Relaxed structures: P-62m Pd2Si(0001) on P63/mmc Be(0001)

3 cells of Pd2Si(0001) on 25 of Be(0001), with [1-100] along [11-20]; the film is strained by +1.0% and +1.0% in the plane and −1.7% along its normal. The learned potential PET-MAD placed the film on the substrate, for up to three pairs of terminations. DFT then relaxed up to 6 Å on each side of the interface, with the rest of the substrate held and the rest of the film rigid, and the same atoms of each slab alone.

The interface (150 Be, 72 Pd and 36 Si atoms), relaxed in r2SCAN+rVV10:
258
Lattice="11.3071 0 0 -5.6535 9.7922 0 0 0 35.84" pbc="T T F"
Be -0.001 1.306 6.523
Be 2.261 1.306 6.523
Be 4.522 1.306 6.523
Be 6.783 1.306 6.523
Be 9.045 1.306 6.523
Be -1.132 3.265 6.523
Be 1.13 3.265 6.523
Be 3.391 3.265 6.523
Be 5.653 3.265 6.523
Be 7.914 3.265 6.523
Be -2.262 5.223 6.523
Be -0.001 5.223 6.523
Be 2.261 5.223 6.523
Be 4.522 5.223 6.523
Be 6.783 5.223 6.523
Be -3.393 7.182 6.523
Be -1.132 7.182 6.523
Be 1.13 7.182 6.523
Be 3.391 7.182 6.523
Be 5.653 7.182 6.523
Be -4.524 9.14 6.523
Be -2.262 9.14 6.523
Be -0.001 9.14 6.523
Be 2.261 9.14 6.523
Be 4.522 9.14 6.523
Be 1.131 0.656 8.354
Be 3.392 0.656 8.354
Be 5.654 0.656 8.354
Be 7.915 0.656 8.354
Be 10.176 0.656 8.354
Be 0 2.614 8.354
Be 2.262 2.614 8.354
Be 4.523 2.614 8.354
Be 6.784 2.614 8.354
Be 9.046 2.614 8.354
Be -1.131 4.573 8.354
Be 1.131 4.573 8.354
Be 3.392 4.573 8.354
Be 5.654 4.573 8.354
Be 7.915 4.573 8.354
Be -2.261 6.531 8.354
Be 0 6.531 8.354
Be 2.261 6.531 8.354
Be 4.523 6.531 8.354
Be 6.784 6.531 8.354
Be -3.392 8.49 8.354
Be -1.131 8.49 8.354
Be 1.131 8.49 8.354
Be 3.392 8.49 8.354
Be 5.654 8.49 8.354
Be 0.003 1.307 10.139
Be 2.264 1.307 10.139
Be 4.526 1.307 10.139
Be 6.787 1.307 10.139
Be 9.049 1.307 10.139
Be -1.128 3.266 10.139
Be 1.134 3.266 10.139
Be 3.395 3.266 10.139
Be 5.656 3.266 10.139
Be 7.918 3.266 10.139
Be -2.259 5.224 10.139
Be 0.003 5.224 10.139
Be 2.264 5.224 10.139
Be 4.526 5.224 10.139
Be 6.787 5.224 10.139
Be -3.389 7.183 10.139
Be -1.128 7.183 10.139
Be 1.134 7.183 10.139
Be 3.395 7.183 10.139
Be 5.656 7.183 10.139
Be -4.52 9.141 10.139
Be -2.259 9.141 10.139
Be 0.003 9.141 10.139
Be 2.264 9.141 10.139
Be 4.526 9.141 10.139
Be 7.909 0.649 11.933
Be 3.391 0.657 11.909
Be 10.172 0.657 11.934
Be -0.012 2.613 11.933
Be 2.263 2.612 11.906
Be 4.521 2.608 11.909
Be 6.782 2.611 11.93
Be 9.039 2.615 11.925
Be 1.136 4.567 11.932
Be 5.66 4.583 11.938
Be 0.004 6.524 11.924
Be 2.269 6.523 11.933
Be 4.53 6.531 11.932
Be 6.79 6.535 11.926
Be -3.387 8.491 11.934
Be -1.123 8.477 11.933
Be 1.133 8.481 11.932
Be 3.394 8.487 11.941
Be 5.656 8.494 11.931
Be 5.654 0.649 11.957
Be 1.127 0.658 11.957
Be -1.134 4.566 11.957
Be 3.4 4.573 11.957
Be 7.913 4.576 11.954
Be -2.254 6.531 11.956
Be 2.267 1.29 13.71
Be 4.544 1.31 13.713
Be 6.761 1.293 13.731
Be 9.027 1.303 13.732
Be -1.148 3.248 13.729
Be 1.117 3.233 13.666
Be 3.381 3.266 13.707
Be 5.638 3.289 13.667
Be 7.899 3.289 13.733
Be -0.007 5.191 13.733
Be 2.293 5.199 13.735
Be 6.786 5.242 13.734
Be -3.353 7.183 13.739
Be -1.104 7.17 13.735
Be 1.15 7.155 13.732
Be 3.388 7.184 13.71
Be 5.669 7.2 13.733
Be -2.223 9.143 13.669
Be 0 9.149 13.749
Be 2.276 9.138 13.707
Be 4.526 9.128 13.709
Be -4.514 9.167 13.732
Be 0.015 1.307 13.752
Be -2.26 5.221 13.766
Be 4.525 5.207 13.754
Be 3.414 0.675 15.404
Be 10.148 0.663 15.427
Be 2.257 2.581 15.398
Be 4.493 2.632 15.394
Be 6.688 2.658 15.442
Be 1.14 4.465 15.442
Be 4.547 6.546 15.426
Be -3.306 8.549 15.443
Be 1.134 8.455 15.423
Be 7.891 0.632 15.516
Be 8.957 2.582 15.474
Be 0.068 6.467 15.476
Be 2.289 6.512 15.514
Be 6.801 6.614 15.475
Be 5.657 8.516 15.513
Be -0.08 2.593 15.592
Be -1.148 4.58 15.62
Be 5.673 4.646 15.612
Be 7.933 4.579 15.616
Be -2.264 6.508 15.624
Be -1.077 8.434 15.595
Be 3.395 8.485 15.71
Be 5.62 0.632 15.817
Be 1.125 0.692 15.809
Be 3.429 4.553 15.835
Si 7.361 1.921 17.43
Pd 1.33 2.857 17.41
Pd 5.195 3.244 17.41
Si 1.434 5.403 17.434
Si -4.261 8.327 17.436
Pd -2.021 9.525 17.414
Pd -1.861 3.358 17.546
Pd 7.256 5.811 17.548
Pd 3.585 6.668 17.462
Pd 1.717 9.218 17.458
Pd 4.877 9.558 17.459
Pd -0.837 6.508 17.552
Pd 1.471 0.465 19.077
Pd 5.644 1.028 19.079
Si 3.395 1.95 19.07
Pd 3.067 4.355 19.063
Pd 8.731 1.102 19.241
Si -0.351 2.02 19.231
Si 5.325 5.157 19.212
Pd 1.46 7 19.249
Pd 5.645 7.544 19.239
Si -0.444 8.468 19.244
Pd 7.204 3.626 19.268
Pd 0.038 4.418 19.277
Si -2.258 5.22 19.349
Pd -2.713 7.614 19.283
Si 3.396 8.479 19.314
Pd 3.688 0.057 20.866
Si 7.118 1.913 20.904
Pd 1.614 2.648 20.86
Pd 4.889 3.165 20.861
Pd 9.415 3.226 20.935
Si 1.571 5.201 20.904
Pd 7.141 5.891 20.935
Pd 3.742 6.444 20.894
Pd -0.724 6.527 20.941
Si -4.166 8.54 20.906
Pd 1.479 9.2 20.901
Pd 4.971 9.788 20.9
Pd 1.507 0.417 22.612
Pd 5.666 1.092 22.612
Pd 8.655 1.092 22.611
Si -0.378 1.954 22.613
Si 3.392 1.954 22.61
Pd 7.161 3.681 22.612
Pd 0.013 4.356 22.612
Pd 3.001 4.356 22.611
Si -2.261 5.218 22.61
Si 5.276 5.218 22.613
Pd 1.507 6.945 22.612
Pd -2.652 7.62 22.611
Pd 5.666 7.62 22.612
Si -0.378 8.482 22.613
Si 3.392 8.482 22.61
Si 7.162 1.955 24.329
Pd 1.512 2.638 24.329
Pd 4.923 3.239 24.33
Pd 9.393 3.249 24.328
Si 1.508 5.219 24.329
Pd 7.165 5.902 24.329
Pd -0.731 6.503 24.33
Pd 3.74 6.513 24.328
Si -4.145 8.483 24.329
Pd 1.512 9.166 24.329
Pd -1.914 9.777 24.328
Pd 4.923 9.768 24.33
Pd 1.505 0.417 26.036
Pd 5.666 1.093 26.035
Pd 8.656 1.094 26.037
Si -0.377 1.956 25.971
Si 3.391 1.956 25.976
Pd 7.159 3.681 26.036
Pd 0.013 4.357 26.035
Pd 3.003 4.358 26.037
Si -2.263 5.22 25.976
Si 5.276 5.22 25.971
Pd 1.505 6.945 26.036
Pd -2.651 7.622 26.037
Pd 5.666 7.621 26.035
Si -0.377 8.485 25.971
Si 3.391 8.484 25.976
Pd 1.504 2.693 27.721
Pd 4.971 3.219 27.723
Pd 9.349 3.22 27.723
Pd 7.158 5.957 27.721
Pd -0.683 6.483 27.723
Pd 3.696 6.484 27.723
Pd 1.504 9.221 27.721
Pd -1.958 9.749 27.723
Pd 4.971 9.747 27.723
Si 7.16 1.955 27.845
Si 1.507 5.219 27.845
Si -4.147 8.483 27.845
Si -0.379 1.955 29.134
Si 3.39 1.957 29.132
Si -2.263 5.221 29.132
Si 5.274 5.219 29.134
Si -0.379 8.483 29.134
Si 3.39 8.485 29.132
Pd 1.505 0.51 29.417
Pd 5.583 1.045 29.419
Pd 8.733 1.048 29.419
Pd 7.158 3.774 29.417
Pd -0.071 4.309 29.419
Pd 3.079 4.312 29.419
Pd 1.505 7.038 29.417
Pd -2.574 7.576 29.419
Pd 5.583 7.573 29.419

The strained slab of P-62m Pd2Si(0001) alone (72 Pd and 36 Si atoms), relaxed in r2SCAN+rVV10:
108
Lattice="11.3071 0 0 -5.6535 9.7922 0 0 0 25.6" pbc="T T F"
Si 7.165 1.952 6.863
Si 1.511 5.216 6.863
Si -4.142 8.48 6.863
Pd 1.513 2.736 6.953
Pd 5.021 3.186 6.952
Pd 9.309 3.194 6.952
Pd 7.167 6 6.953
Pd -0.632 6.45 6.952
Pd 3.656 6.458 6.952
Pd 1.513 9.264 6.953
Pd -1.998 9.722 6.952
Pd 5.021 9.714 6.952
Si 3.397 1.95 8.382
Si -0.371 1.951 8.375
Si -2.256 5.214 8.382
Si 5.283 5.215 8.375
Si -0.371 8.479 8.375
Si 3.397 8.478 8.382
Pd 1.51 0.451 8.57
Pd 5.638 1.067 8.568
Pd 8.698 1.068 8.569
Pd 7.164 3.715 8.57
Pd -0.015 4.332 8.568
Pd 3.045 4.332 8.569
Pd 1.51 6.979 8.57
Pd -2.609 7.596 8.569
Pd 5.638 7.596 8.568
Si 7.165 1.951 10.237
Si 1.511 5.215 10.237
Si -4.142 8.479 10.237
Pd 1.507 2.651 10.282
Pd 4.947 3.227 10.283
Pd 9.382 3.239 10.283
Pd 7.16 5.915 10.282
Pd -0.706 6.492 10.283
Pd 3.729 6.503 10.283
Pd 1.507 9.179 10.282
Pd -1.925 9.767 10.283
Pd 4.947 9.756 10.283
Pd 1.512 0.413 11.953
Pd 5.671 1.088 11.953
Pd 8.659 1.087 11.952
Si 3.397 1.95 11.951
Si -0.373 1.95 11.954
Pd 7.165 3.677 11.953
Pd 0.018 4.352 11.953
Pd 3.006 4.352 11.952
Si -2.256 5.214 11.951
Si 5.28 5.214 11.954
Pd 1.512 6.941 11.953
Pd -2.648 7.616 11.952
Pd 5.671 7.616 11.953
Si -0.373 8.478 11.954
Si 3.397 8.478 11.951
Si 7.166 1.951 13.669
Pd 1.517 2.634 13.669
Pd 4.928 3.235 13.67
Pd 9.398 3.245 13.669
Si 1.513 5.215 13.669
Pd 7.17 5.898 13.669
Pd -0.726 6.499 13.67
Pd 3.745 6.509 13.669
Si -4.141 8.479 13.669
Pd 1.516 9.162 13.669
Pd -1.909 9.773 13.669
Pd 4.928 9.763 13.67
Si -0.372 1.952 15.312
Si 3.395 1.952 15.317
Si -2.258 5.216 15.317
Si 5.281 5.216 15.312
Si -0.372 8.48 15.312
Si 3.396 8.48 15.317
Pd 1.51 0.413 15.376
Pd 5.671 1.089 15.376
Pd 8.661 1.09 15.377
Pd 7.163 3.677 15.376
Pd 0.017 4.353 15.376
Pd 3.007 4.354 15.377
Pd 1.51 6.941 15.376
Pd -2.646 7.618 15.377
Pd 5.671 7.617 15.376
Pd 1.509 2.688 17.062
Pd 4.975 3.215 17.064
Pd 9.354 3.216 17.063
Pd 7.162 5.953 17.062
Pd -0.678 6.479 17.064
Pd 3.7 6.48 17.063
Pd 1.509 9.217 17.062
Pd -1.953 9.745 17.063
Pd 4.975 9.743 17.064
Si 7.165 1.951 17.185
Si 1.511 5.215 17.185
Si -4.142 8.479 17.185
Si -0.374 1.951 18.475
Si 3.395 1.953 18.473
Si -2.258 5.217 18.473
Si 5.279 5.215 18.475
Si -0.374 8.479 18.475
Si 3.395 8.481 18.473
Pd 1.51 0.506 18.758
Pd 5.588 1.041 18.759
Pd 8.738 1.044 18.76
Pd 7.163 3.77 18.758
Pd -0.066 4.305 18.759
Pd 3.084 4.308 18.76
Pd 1.51 7.034 18.758
Pd -2.57 7.572 18.76
Pd 5.588 7.569 18.759

The interface (150 Be, 72 Pd and 36 Si atoms), relaxed in r2SCAN+rVV10:
258
Lattice="11.3071 0 0 -5.6535 9.7922 0 0 0 36" pbc="T T F"
Be -0.001 1.306 6.547
Be 2.261 1.306 6.547
Be 4.522 1.306 6.547
Be 6.783 1.306 6.547
Be 9.045 1.306 6.547
Be -1.132 3.265 6.547
Be 1.13 3.265 6.547
Be 3.391 3.265 6.547
Be 5.653 3.265 6.547
Be 7.914 3.265 6.547
Be -2.262 5.223 6.547
Be -0.001 5.223 6.547
Be 2.261 5.223 6.547
Be 4.522 5.223 6.547
Be 6.783 5.223 6.547
Be -3.393 7.182 6.547
Be -1.132 7.182 6.547
Be 1.13 7.182 6.547
Be 3.391 7.182 6.547
Be 5.653 7.182 6.547
Be -4.524 9.14 6.547
Be -2.262 9.14 6.547
Be -0.001 9.14 6.547
Be 2.261 9.14 6.547
Be 4.522 9.14 6.547
Be 1.131 0.656 8.377
Be 3.392 0.656 8.377
Be 5.654 0.656 8.377
Be 7.915 0.656 8.377
Be 10.176 0.656 8.377
Be 0 2.614 8.377
Be 2.262 2.614 8.377
Be 4.523 2.614 8.377
Be 6.784 2.614 8.377
Be 9.046 2.614 8.377
Be -1.131 4.573 8.377
Be 1.131 4.573 8.377
Be 3.392 4.573 8.377
Be 5.654 4.573 8.377
Be 7.915 4.573 8.377
Be -2.261 6.531 8.377
Be 0 6.531 8.377
Be 2.261 6.531 8.377
Be 4.523 6.531 8.377
Be 6.784 6.531 8.377
Be -3.392 8.49 8.377
Be -1.131 8.49 8.377
Be 1.131 8.49 8.377
Be 3.392 8.49 8.377
Be 5.654 8.49 8.377
Be 0.003 1.307 10.162
Be 2.264 1.307 10.162
Be 4.526 1.307 10.162
Be 6.787 1.307 10.162
Be 9.049 1.307 10.162
Be -1.128 3.266 10.162
Be 1.134 3.266 10.162
Be 3.395 3.266 10.162
Be 5.656 3.266 10.162
Be 7.918 3.266 10.162
Be -2.259 5.224 10.162
Be 0.003 5.224 10.162
Be 2.264 5.224 10.162
Be 4.526 5.224 10.162
Be 6.787 5.224 10.162
Be -3.389 7.183 10.162
Be -1.128 7.183 10.162
Be 1.134 7.183 10.162
Be 3.395 7.183 10.162
Be 5.656 7.183 10.162
Be -4.52 9.141 10.162
Be -2.259 9.141 10.162
Be 0.003 9.141 10.162
Be 2.264 9.141 10.162
Be 4.526 9.141 10.162
Be 1.13 0.654 11.944
Be 7.919 0.654 11.944
Be 6.796 2.613 11.949
Be 4.525 6.508 11.901
Be 3.393 8.476 11.91
Be 5.653 8.471 11.914
Be 3.392 0.658 11.979
Be 5.656 0.657 11.979
Be 10.179 0.653 11.964
Be -0.001 2.618 11.961
Be 2.25 2.614 11.951
Be 4.522 2.61 11.968
Be 9.053 2.617 11.961
Be -1.128 4.588 11.977
Be 1.126 4.575 11.984
Be 3.383 4.559 11.972
Be 5.664 4.559 11.971
Be 7.924 4.575 11.983
Be -2.255 6.541 11.962
Be -0.004 6.542 11.965
Be 2.247 6.514 11.979
Be 6.799 6.515 11.976
Be -3.385 8.486 11.952
Be -1.131 8.492 11.956
Be 1.125 8.484 11.954
Be 6.799 1.293 13.748
Be 3.384 3.228 13.746
Be 5.668 3.228 13.746
Be -1.121 3.299 13.74
Be 4.527 5.146 13.717
Be 3.414 7.147 13.654
Be 5.641 7.141 13.659
Be -4.543 9.131 13.66
Be 2.284 9.132 13.661
Be 4.524 9.114 13.672
Be -0.015 1.294 13.751
Be 2.257 1.294 13.75
Be 4.526 1.302 13.771
Be 9.069 1.289 13.753
Be 1.124 3.285 13.787
Be 7.938 3.283 13.786
Be 2.296 5.231 13.831
Be 6.761 5.224 13.826
Be -2.255 5.257 13.765
Be 0.012 5.258 13.771
Be -3.443 7.181 13.786
Be -1.124 7.215 13.795
Be 1.194 7.181 13.794
Be -2.262 9.147 13.755
Be 0.003 9.145 13.756
Be 4.516 6.467 15.306
Be 3.407 8.427 15.326
Be 5.624 8.424 15.333
Be 1.081 0.608 15.477
Be 7.967 0.613 15.487
Be -0.017 2.576 15.507
Be 2.171 2.553 15.484
Be 6.877 2.561 15.479
Be 9.074 2.576 15.506
Be -2.268 6.617 15.517
Be 0.001 6.615 15.526
Be -3.459 8.529 15.509
Be 1.187 8.534 15.525
Be 3.38 0.692 15.609
Be 5.664 0.693 15.6
Be 4.525 2.571 15.572
Be 1.113 4.571 15.618
Be 7.937 4.576 15.614
Be -1.135 8.535 15.554
Be 10.178 0.559 15.704
Be 3.386 4.51 15.682
Be 5.66 4.516 15.681
Be -1.129 4.64 15.665
Be 2.271 6.528 15.899
Be 6.771 6.529 15.878
Pd 4.541 6.29 17.446
Pd -5.171 8.998 17.374
Pd 2.937 8.999 17.377
Pd 3.119 2.547 17.514
Pd 5.958 2.545 17.517
Pd -1.115 3.142 17.485
Si 0.817 1.646 17.581
Si 8.26 1.646 17.594
Pd -2.598 5.671 17.562
Pd 0.365 5.676 17.574
Pd -1.113 9.721 17.58
Si -2.902 8.102 17.74
Si 0.667 8.1 17.771
Si 2.582 4.859 17.924
Si 6.49 4.857 17.922
Pd 10.187 0.857 19.168
Si 4.546 8.162 19.177
Pd 2.275 0.376 19.273
Pd 6.805 0.364 19.282
Si 4.536 1.62 19.306
Pd 1.066 3.467 19.302
Pd 8.019 3.475 19.296
Si -1.116 4.8 19.305
Pd 2.334 6.933 19.25
Pd 6.758 6.922 19.251
Pd -1.133 7.398 19.313
Pd 4.53 4.172 19.373
Pd 3.039 2.454 21.033
Pd 6.045 2.462 21.022
Pd -1.111 3.093 21.023
Pd -2.633 5.707 20.991
Pd 0.413 5.717 20.977
Pd 4.544 6.426 20.982
Pd 3.068 8.99 20.993
Pd 6.02 8.995 20.987
Pd -1.112 9.649 20.976
Si 0.768 1.568 21.093
Si 8.313 1.57 21.087
Si 2.673 4.867 21.106
Si 6.408 4.866 21.114
Si -3.017 8.134 21.078
Si 0.79 8.134 21.079
Pd 2.311 0.296 22.712
Pd 6.78 0.305 22.711
Pd 10.192 0.908 22.711
Si 4.543 1.592 22.711
Pd 1.126 3.569 22.711
Pd 7.965 3.56 22.712
Pd 4.538 4.172 22.711
Si -1.111 4.857 22.711
Pd 2.311 6.824 22.712
Pd 6.779 6.833 22.711
Pd -1.115 7.436 22.711
Si 4.543 8.121 22.711
Si 0.774 1.591 24.429
Si 8.313 1.592 24.427
Pd 3.048 2.454 24.429
Pd 6.037 2.454 24.428
Pd -1.111 3.13 24.429
Si 2.659 4.856 24.427
Si 6.427 4.855 24.429
Pd -2.606 5.718 24.429
Pd 0.383 5.718 24.428
Pd 4.543 6.394 24.429
Si -2.995 8.12 24.427
Si 0.774 8.119 24.429
Pd 3.048 8.983 24.429
Pd 6.037 8.982 24.428
Pd -1.111 9.658 24.429
Pd 2.316 0.3 26.102
Pd 6.77 0.305 26.103
Pd 10.191 0.901 26.103
Si 4.543 1.593 26.129
Pd 1.116 3.569 26.103
Pd 7.97 3.565 26.102
Pd 4.538 4.165 26.103
Si -1.11 4.857 26.129
Pd 2.316 6.829 26.102
Pd 6.77 6.833 26.103
Pd -1.116 7.429 26.103
Si 4.543 8.121 26.129
Pd 3.014 2.471 27.804
Pd 6.068 2.476 27.806
Pd -1.11 3.094 27.805
Pd -2.639 5.735 27.804
Pd 0.414 5.74 27.806
Pd 4.544 6.358 27.805
Pd 3.014 8.999 27.804
Pd 6.068 9.004 27.806
Pd -1.11 9.622 27.805
Si 0.772 1.592 28.003
Si 8.311 1.592 27.994
Si 2.658 4.856 27.994
Si 6.425 4.856 28.003
Si -2.996 8.12 27.994
Si 0.772 8.12 28.003
Pd 2.405 0.354 29.421
Pd 6.683 0.361 29.422
Pd 10.19 0.797 29.427
Pd 1.029 3.625 29.422
Pd 8.058 3.618 29.421
Pd 4.537 4.061 29.427
Pd 2.405 6.882 29.421
Pd 6.682 6.889 29.422
Pd -1.117 7.325 29.427
Si 4.542 1.593 29.541
Si -1.112 4.857 29.541
Si 4.542 8.121 29.541

The strained slab of P-62m Pd2Si(0001) alone (72 Pd and 36 Si atoms), relaxed in r2SCAN+rVV10:
108
Lattice="11.3071 0 0 -5.6535 9.7922 0 0 0 25.6" pbc="T T F"
Pd 2.965 2.469 6.832
Pd 6.121 2.473 6.835
Pd -1.112 3 6.834
Pd -2.689 5.733 6.832
Pd 0.467 5.737 6.835
Pd 4.542 6.264 6.834
Pd -5.186 9.001 6.835
Pd 2.965 8.997 6.832
Pd -1.112 9.528 6.834
Si 8.309 1.56 7.145
Si 2.656 4.824 7.145
Si -2.998 8.088 7.145
Si 0.772 1.561 7.151
Si 6.425 4.825 7.152
Si 0.772 8.089 7.152
Si 4.545 1.558 8.404
Si -1.109 4.822 8.404
Si 4.545 8.086 8.404
Pd 2.347 0.296 8.514
Pd 6.738 0.294 8.519
Pd 10.188 0.828 8.514
Pd 1.084 3.558 8.519
Pd 8.001 3.56 8.514
Pd 4.534 4.092 8.514
Pd 2.347 6.824 8.514
Pd 6.738 6.822 8.519
Pd -1.119 7.356 8.514
Pd 3.054 2.417 10.207
Pd 6.032 2.424 10.202
Pd -1.111 3.102 10.202
Pd -2.599 5.681 10.207
Pd 0.379 5.688 10.202
Pd 4.542 6.366 10.202
Pd 3.054 8.945 10.207
Pd 6.032 8.952 10.202
Pd -1.111 9.63 10.202
Si 0.769 1.56 10.32
Si 8.309 1.563 10.315
Si 2.655 4.827 10.315
Si 6.423 4.824 10.32
Si -2.998 8.091 10.315
Si 0.769 8.088 10.32
Pd 2.311 0.264 11.933
Pd 6.779 0.273 11.932
Pd 10.191 0.876 11.931
Si 4.542 1.561 11.932
Pd 1.126 3.537 11.932
Pd 7.964 3.528 11.933
Pd 4.538 4.14 11.931
Si -1.111 4.825 11.932
Pd 2.311 6.792 11.933
Pd 6.779 6.801 11.932
Pd -1.116 7.404 11.931
Si 4.542 8.089 11.932
Si 0.773 1.559 13.65
Si 8.312 1.56 13.647
Pd 3.047 2.423 13.649
Pd 6.037 2.422 13.649
Pd -1.111 3.098 13.649
Si 2.659 4.824 13.647
Si 6.427 4.823 13.65
Pd -2.606 5.687 13.649
Pd 0.383 5.686 13.649
Pd 4.542 6.362 13.649
Si -2.995 8.088 13.647
Si 0.773 8.087 13.65
Pd 6.037 8.95 13.649
Pd 3.047 8.951 13.649
Pd -1.111 9.626 13.649
Pd 2.316 0.269 15.322
Pd 6.77 0.273 15.323
Pd 10.191 0.869 15.323
Si 4.543 1.561 15.35
Pd 1.116 3.537 15.323
Pd 7.969 3.533 15.322
Pd 4.537 4.133 15.323
Si -1.11 4.825 15.35
Pd 2.316 6.797 15.322
Pd 6.77 6.801 15.323
Pd -1.116 7.397 15.323
Si 4.543 8.089 15.35
Pd 3.014 2.439 17.024
Pd 6.067 2.444 17.026
Pd -1.11 3.062 17.026
Pd -2.639 5.703 17.024
Pd 0.414 5.708 17.026
Pd 4.543 6.326 17.026
Pd 3.014 8.967 17.024
Pd 6.067 8.972 17.026
Pd -1.11 9.59 17.026
Si 0.772 1.56 17.223
Si 8.311 1.56 17.215
Si 2.657 4.824 17.215
Si 6.425 4.824 17.223
Si -2.996 8.088 17.215
Si 0.772 8.088 17.223
Pd 2.405 0.322 18.642
Pd 6.682 0.329 18.643
Pd 10.19 0.765 18.648
Pd 1.029 3.593 18.643
Pd 8.058 3.586 18.642
Pd 4.537 4.029 18.648
Pd 2.405 6.85 18.642
Pd 6.682 6.857 18.643
Pd -1.117 7.293 18.648
Si 4.542 1.561 18.761
Si -1.112 4.825 18.761
Si 4.542 8.089 18.761
